Relaxed surfaces of Cs2Pd2Hg (R-3m)

Miller indices refer to the conventional cell with roughly a = 4.8 Å, c = 32.3 Å. A slab's termination, or an adsorbate's site, needn't be the most stable one. Unless it was free, the lattice is the bulk crystal's, which may come from another functional.

A (0001) slab (2 Cs, 1 Hg and 2 Pd atoms), relaxed in RPBE:
5
Lattice="4.7169 0 0 -2.3585 4.085 0 0 0 22.3138" pbc="T T F"
Cs 0 0 8.191
Pd 0 2.723 10.813
Hg 2.358 1.362 11.157
Pd 0 0 11.501
Cs 0 2.723 14.123

A (0001) slab with H added as an adsorbate (6 Cs, 1 H, 3 Hg and 6 Pd atoms), relaxed in RPBE with the first 9 atoms held:
16
Lattice="0 8.1699 0 -7.0754 4.085 0 0 0 22.3138" pbc="T T F"
Cs 0 0 6.941
Cs -2.358 4.085 6.941
Cs -4.717 8.17 6.941
Pd -4.717 2.723 9.563
Pd 0 2.723 9.563
Pd -2.358 6.808 9.563
Hg -2.358 1.362 9.907
Hg -4.717 5.447 9.907
Hg 0 5.447 9.907
Pd -7.073 4.084 10.221
Pd -2.358 4.087 10.221
Pd -4.719 8.169 10.221
Cs -4.617 2.666 12.986
Cs -0.1 2.666 12.986
Cs -2.358 6.924 12.986
H -2.358 1.362 14.327

A (0001) slab with H added as an adsorbate (6 Cs, 1 H, 3 Hg and 6 Pd atoms), relaxed in RPBE with the first 9 atoms held:
16
Lattice="0 8.1699 0 -7.0754 4.085 0 0 0 22.3138" pbc="T T F"
Cs 0 0 6.941
Cs -2.358 4.085 6.941
Cs -4.717 8.17 6.941
Pd -4.717 2.723 9.563
Pd 0 2.723 9.563
Pd -2.358 6.808 9.563
Hg -2.358 1.362 9.907
Hg -4.717 5.447 9.907
Hg 0 5.447 9.907
Pd 0 0 10.154
Pd -2.358 4.085 10.243
Pd -4.717 8.17 10.243
Cs 0 2.613 12.985
Cs -4.812 2.778 12.985
Cs -2.263 6.863 12.985
H 0 0 14.358

A (0001) slab with O added as an adsorbate (6 Cs, 3 Hg, 1 O and 6 Pd atoms), relaxed in RPBE with the first 9 atoms held:
16
Lattice="0 8.1699 0 -7.0754 4.085 0 0 0 22.3138" pbc="T T F"
Cs 0 0 6.941
Cs -2.358 4.085 6.941
Cs -4.717 8.17 6.941
Pd -4.717 2.723 9.563
Pd 0 2.723 9.563
Pd -2.358 6.808 9.563
Hg -2.358 1.362 9.907
Hg -4.717 5.447 9.907
Hg 0 5.447 9.907
Pd -2.356 4.083 10.091
Pd -4.717 8.173 10.091
Pd -0.003 8.168 10.091
Cs -4.717 2.954 13.301
Cs -6.876 6.693 13.301
Cs -2.558 6.693 13.301
O -4.717 5.447 13.898

A (0001) slab (6 Cs, 3 Hg and 6 Pd atoms), relaxed in RPBE with the first 9 atoms held:
15
Lattice="0 8.1699 0 -7.0754 4.085 0 0 0 22.3138" pbc="T T F"
Cs 0 0 6.941
Cs -2.358 4.085 6.941
Cs -4.717 8.17 6.941
Pd -4.717 2.723 9.563
Pd 0 2.723 9.563
Pd -2.358 6.808 9.563
Hg -2.358 1.362 9.907
Hg -4.717 5.447 9.907
Hg 0 5.447 9.907
Pd 0 0 10.305
Pd -2.358 4.085 10.299
Pd -4.717 8.17 10.299
Cs -4.716 2.723 12.886
Cs 0 2.724 12.886
Cs -2.359 6.808 12.886
